Relaxed structures: Pm-3m SmRh(111) on I4/mmm WSi2(101)

4 cells of SmRh(111) on 6 of WSi2(101), with [1-21] along [10-1]; the film is strained by −0.8% and −2.0% in the plane and +1.7% along its normal. The learned potential PET-MAD placed the film on the substrate, for up to three pairs of terminations. DFT then relaxed up to 6 Å on each side of the interface, with the rest of the substrate held and the rest of the film rigid, and the same atoms of each slab alone.

The interface (24 Rh, 48 Si, 24 Sm and 24 W atoms), relaxed in r2SCAN+rVV10:
120
Lattice="0 8.4275 0 -9.6108 0 0 0 0 35.84" pbc="T T F"
Si -8.005 3.053 6.638
Si -4.802 3.053 6.638
Si -1.598 3.053 6.638
Si -9.607 7.267 6.638
Si -6.404 7.267 6.638
Si -3.2 7.267 6.638
W -8.007 0.613 7.583
W -4.803 0.613 7.583
W -1.599 0.613 7.583
W -9.608 4.827 7.583
W -6.405 4.827 7.583
W -3.201 4.827 7.583
Si -9.608 2.4 8.479
Si -6.405 2.4 8.479
Si -3.201 2.4 8.479
Si -8.006 6.614 8.479
Si -4.803 6.614 8.479
Si -1.599 6.614 8.479
Si -8.007 4.21 9.471
Si -4.804 4.21 9.471
Si -1.6 4.21 9.471
Si -9.609 8.424 9.471
Si -6.405 8.424 9.471
Si -3.202 8.424 9.471
W -8.009 1.793 10.501
W -4.805 1.793 10.501
W -1.602 1.793 10.501
W -6.407 6.007 10.501
W -3.203 6.007 10.501
W 0 6.007 10.501
Si -6.406 3.591 11.461
Si -3.203 3.591 11.461
Si 0.001 3.591 11.461
Si -8.008 7.804 11.461
Si -4.805 7.804 11.461
Si -1.601 7.804 11.461
Si -0.008 1.194 12.448
Si -7.998 5.407 12.448
Si -6.386 1.193 12.451
Si -3.209 1.181 12.46
Si -4.796 5.395 12.46
Si -1.62 5.407 12.451
W -8.005 2.991 13.415
W -4.792 2.99 13.442
W -1.614 2.983 13.427
W -6.391 7.195 13.425
W -3.212 7.205 13.444
W 0 7.205 13.415
Si -7.993 0.586 14.364
Si -0.009 4.799 14.366
Si -4.786 0.579 14.491
Si -1.599 0.571 14.467
Si -6.404 4.784 14.465
Si -3.219 4.795 14.492
Si -3.225 2.369 15.412
Si -0.018 2.365 15.405
Si -7.983 6.578 15.402
Si -4.782 6.583 15.412
Si -6.362 2.365 15.456
Si -1.64 6.58 15.456
W -8.054 4.125 16.305
W -1.569 4.189 16.29
W -9.553 8.339 16.303
W -6.433 8.404 16.288
W -3.11 0.003 16.425
W -4.895 4.22 16.418
Si -8.047 1.727 17.201
Si -9.563 5.941 17.196
Rh -3.034 2.517 17.777
Rh -4.941 6.74 17.783
Si -5.295 1.514 18.019
Si -2.654 5.777 18.01
Si -1.098 1.176 18.102
Si -6.867 5.374 18.095
Rh -7.073 3.063 18.817
Rh -0.868 7.297 18.829
Sm -0.336 4.002 19.358
Sm -7.612 8.203 19.36
Sm -4.684 4.146 19.651
Sm -3.248 8.359 19.675
Rh -0.59 1.272 20.522
Rh -7.334 5.474 20.518
Rh -5.358 1.396 20.608
Rh -2.578 5.608 20.619
Sm -7.622 2.683 21.583
Sm -0.304 6.893 21.592
Sm -2.692 2.651 21.711
Sm -5.236 6.86 21.711
Rh -0.382 4.065 22.601
Rh -7.542 8.282 22.602
Rh -5.155 4.076 22.694
Rh -2.767 8.29 22.703
Sm -0.317 1.245 23.662
Sm -5.18 1.277 23.668
Sm -7.604 5.456 23.663
Sm -2.744 5.49 23.671
Rh -7.566 2.659 24.764
Rh -2.76 2.659 24.764
Rh -5.163 6.873 24.764
Rh -0.358 6.873 24.764
Sm -5.162 4.062 25.685
Sm -0.356 4.062 25.685
Sm -7.564 8.275 25.685
Sm -2.759 8.275 25.685
Rh -5.163 1.25 26.746
Rh -0.357 1.25 26.746
Rh -7.566 5.463 26.746
Rh -2.76 5.463 26.746
Sm -7.565 2.651 27.643
Sm -2.76 2.651 27.643
Sm -5.162 6.865 27.643
Sm -0.357 6.865 27.643
Rh -5.165 4.057 28.537
Rh -0.36 4.057 28.537
Rh -7.568 8.27 28.537
Rh -2.763 8.27 28.537
Sm -5.162 1.235 29.568
Sm -0.357 1.235 29.568
Sm -7.565 5.449 29.568
Sm -2.76 5.449 29.568

The strained slab of Pm-3m SmRh(111) alone (24 Rh and 24 Sm atoms), relaxed in r2SCAN+rVV10:
48
Lattice="0 8.4275 0 -9.6108 0 0 0 0 24" pbc="T T F"
Rh -2.721 2.65 6.737
Rh -7.533 2.653 6.737
Rh -5.134 6.86 6.737
Rh -0.327 6.87 6.737
Sm -5.128 4.129 7.022
Sm -0.324 4.133 7.022
Sm -7.533 8.346 7.022
Sm -2.73 8.344 7.022
Rh -5.13 1.327 8.162
Rh -0.324 1.327 8.161
Rh -7.534 5.541 8.162
Rh -2.728 5.541 8.162
Sm -2.727 2.75 9.287
Sm -7.533 2.75 9.287
Sm -5.131 6.963 9.287
Sm -0.325 6.965 9.287
Rh -5.13 4.16 10.216
Rh -0.324 4.161 10.215
Rh -7.533 8.374 10.215
Rh -2.728 8.374 10.215
Sm -5.13 1.351 11.208
Sm -0.325 1.351 11.208
Sm -7.533 5.565 11.208
Sm -2.727 5.565 11.208
Rh -7.534 2.755 12.342
Rh -2.728 2.755 12.342
Rh -5.131 6.969 12.342
Rh -0.326 6.969 12.342
Sm -5.13 4.157 13.263
Sm -0.324 4.157 13.263
Sm -7.532 8.371 13.263
Sm -2.727 8.371 13.263
Rh -5.131 1.345 14.324
Rh -0.326 1.345 14.324
Rh -7.534 5.559 14.324
Rh -2.728 5.559 14.324
Sm -7.533 2.747 15.221
Sm -2.728 2.747 15.221
Sm -5.13 6.961 15.221
Sm -0.325 6.961 15.221
Rh -5.133 4.152 16.115
Rh -0.328 4.152 16.115
Rh -7.536 8.366 16.115
Rh -2.731 8.366 16.115
Sm -5.13 1.331 17.146
Sm -0.325 1.331 17.146
Sm -7.533 5.544 17.146
Sm -2.728 5.544 17.146

The interface (24 Rh, 48 Si, 24 Sm and 24 W atoms), relaxed in r2SCAN+rVV10:
120
Lattice="0 8.4275 0 -9.6108 0 0 0 0 35.84" pbc="T T F"
Si -8.005 3.053 6.642
Si -4.802 3.053 6.642
Si -1.598 3.053 6.642
Si -9.607 7.267 6.642
Si -6.404 7.267 6.642
Si -3.2 7.267 6.642
W -8.007 0.613 7.587
W -4.803 0.613 7.587
W -1.599 0.613 7.587
W -9.608 4.827 7.587
W -6.405 4.827 7.587
W -3.201 4.827 7.587
Si -9.608 2.4 8.483
Si -6.405 2.4 8.483
Si -3.201 2.4 8.483
Si -8.006 6.614 8.483
Si -4.803 6.614 8.483
Si -1.599 6.614 8.483
Si -8.007 4.21 9.475
Si -4.804 4.21 9.475
Si -1.6 4.21 9.475
Si -9.609 8.424 9.475
Si -6.405 8.424 9.475
Si -3.202 8.424 9.475
W -8.009 1.793 10.505
W -4.805 1.793 10.505
W -1.602 1.793 10.505
W -6.407 6.007 10.505
W -3.203 6.007 10.505
W 0 6.007 10.505
Si -6.406 3.591 11.465
Si -3.203 3.591 11.465
Si 0.001 3.591 11.465
Si -8.008 7.804 11.465
Si -4.805 7.804 11.465
Si -1.601 7.804 11.465
Si -9.6 1.19 12.482
Si -6.427 1.193 12.474
Si -3.192 1.193 12.46
Si -8.018 5.404 12.482
Si -4.815 5.406 12.46
Si -1.581 5.407 12.474
W -4.815 2.986 13.394
W -1.583 2.992 13.423
W -6.425 7.206 13.423
W -3.192 7.199 13.394
W -8.015 2.991 13.45
W -9.604 7.204 13.45
Si -4.828 0.58 14.4
Si -1.567 0.578 14.449
Si -6.441 4.792 14.449
Si -3.18 4.794 14.4
Si -8.024 0.578 14.503
Si -9.595 4.792 14.503
Si -3.2 2.35 15.363
Si -4.807 6.564 15.363
Si -6.424 2.371 15.499
Si -1.583 6.584 15.499
Si -9.591 2.399 15.579
Si -8.027 6.613 15.579
W -4.766 4.132 16.217
W -3.241 8.346 16.217
W -1.662 4.177 16.339
W -6.346 8.391 16.339
W -7.971 4.21 16.433
W -0.036 8.424 16.433
Si -1.824 1.728 17.332
Si -6.183 5.942 17.333
Si -4.574 1.659 17.361
Si -3.434 5.873 17.362
Si -7.849 1.681 17.527
Si -0.158 5.895 17.527
Sm -0.119 3.341 18.975
Sm -5.83 3.559 19.013
Sm -7.888 7.555 18.975
Sm -2.176 7.773 19.013
Rh -3.111 2.059 19.418
Rh -4.897 6.272 19.42
Rh -7.668 1.816 20.225
Rh -0.339 6.03 20.225
Sm -5.169 0.437 20.688
Sm -2.837 4.651 20.688
Sm -0.39 0.666 21.193
Sm -7.616 4.88 21.193
Rh -5.207 3.289 21.97
Rh -2.799 7.503 21.97
Rh -0.381 3.394 22.139
Rh -7.624 7.608 22.139
Sm -2.879 1.932 22.926
Sm -5.128 6.146 22.926
Sm -7.495 1.933 23.099
Sm -0.51 6.147 23.099
Rh -5.154 0.469 23.917
Rh -2.852 4.683 23.917
Rh -0.407 0.572 23.997
Rh -7.599 4.785 23.997
Sm -5.204 3.334 25.105
Sm -0.399 3.334 25.105
Sm -7.607 7.548 25.105
Sm -2.802 7.548 25.105
Rh -7.609 1.933 26.058
Rh -2.803 1.933 26.058
Rh -5.206 6.147 26.058
Rh -0.401 6.147 26.058
Sm -5.204 0.528 26.982
Sm -0.399 0.528 26.982
Sm -7.607 4.742 26.982
Sm -2.801 4.742 26.982
Rh -5.204 3.333 28.015
Rh -0.399 3.333 28.015
Rh -7.607 7.546 28.015
Rh -2.801 7.546 28.015
Sm -7.607 1.934 29.089
Sm -2.802 1.934 29.089
Sm -5.205 6.148 29.089
Sm -0.399 6.148 29.089
Rh -5.206 0.508 29.548
Rh -0.401 0.508 29.548
Rh -7.609 4.722 29.548
Rh -2.803 4.722 29.548

The strained slab of Pm-3m SmRh(111) alone (24 Rh and 24 Sm atoms), relaxed in r2SCAN+rVV10:
48
Lattice="0 8.4275 0 -9.6108 0 0 0 0 24" pbc="T T F"
Sm -5.2 3.382 6.613
Sm -0.395 3.382 6.613
Sm -7.603 7.596 6.613
Sm -2.798 7.596 6.613
Rh -7.603 1.999 7.681
Rh -2.798 1.999 7.681
Rh -5.201 6.212 7.681
Rh -0.395 6.212 7.681
Sm -5.2 0.59 8.6
Sm -0.395 0.59 8.6
Sm -7.603 4.804 8.6
Sm -2.798 4.804 8.6
Rh -5.2 3.399 9.533
Rh -0.395 3.399 9.533
Rh -7.603 7.612 9.533
Rh -2.798 7.612 9.533
Sm -7.603 1.997 10.622
Sm -2.798 1.997 10.622
Sm -5.2 6.211 10.622
Sm -0.395 6.211 10.622
Rh -5.201 0.594 11.572
Rh -0.395 0.594 11.572
Rh -7.603 4.808 11.572
Rh -2.798 4.808 11.572
Sm -5.2 3.406 12.7
Sm -0.395 3.406 12.7
Sm -7.603 7.619 12.7
Sm -2.798 7.619 12.7
Rh -7.605 2.004 13.653
Rh -2.799 2.004 13.653
Rh -5.202 6.218 13.653
Rh -0.397 6.218 13.653
Sm -5.2 0.599 14.577
Sm -0.395 0.599 14.577
Sm -7.603 4.813 14.577
Sm -2.797 4.813 14.577
Rh -5.2 3.404 15.61
Rh -0.394 3.404 15.61
Rh -7.603 7.618 15.61
Rh -2.797 7.618 15.61
Sm -7.603 2.005 16.684
Sm -2.798 2.005 16.684
Sm -5.2 6.219 16.684
Sm -0.395 6.219 16.684
Rh -5.202 0.579 17.143
Rh -0.396 0.579 17.143
Rh -7.605 4.793 17.143
Rh -2.799 4.793 17.143
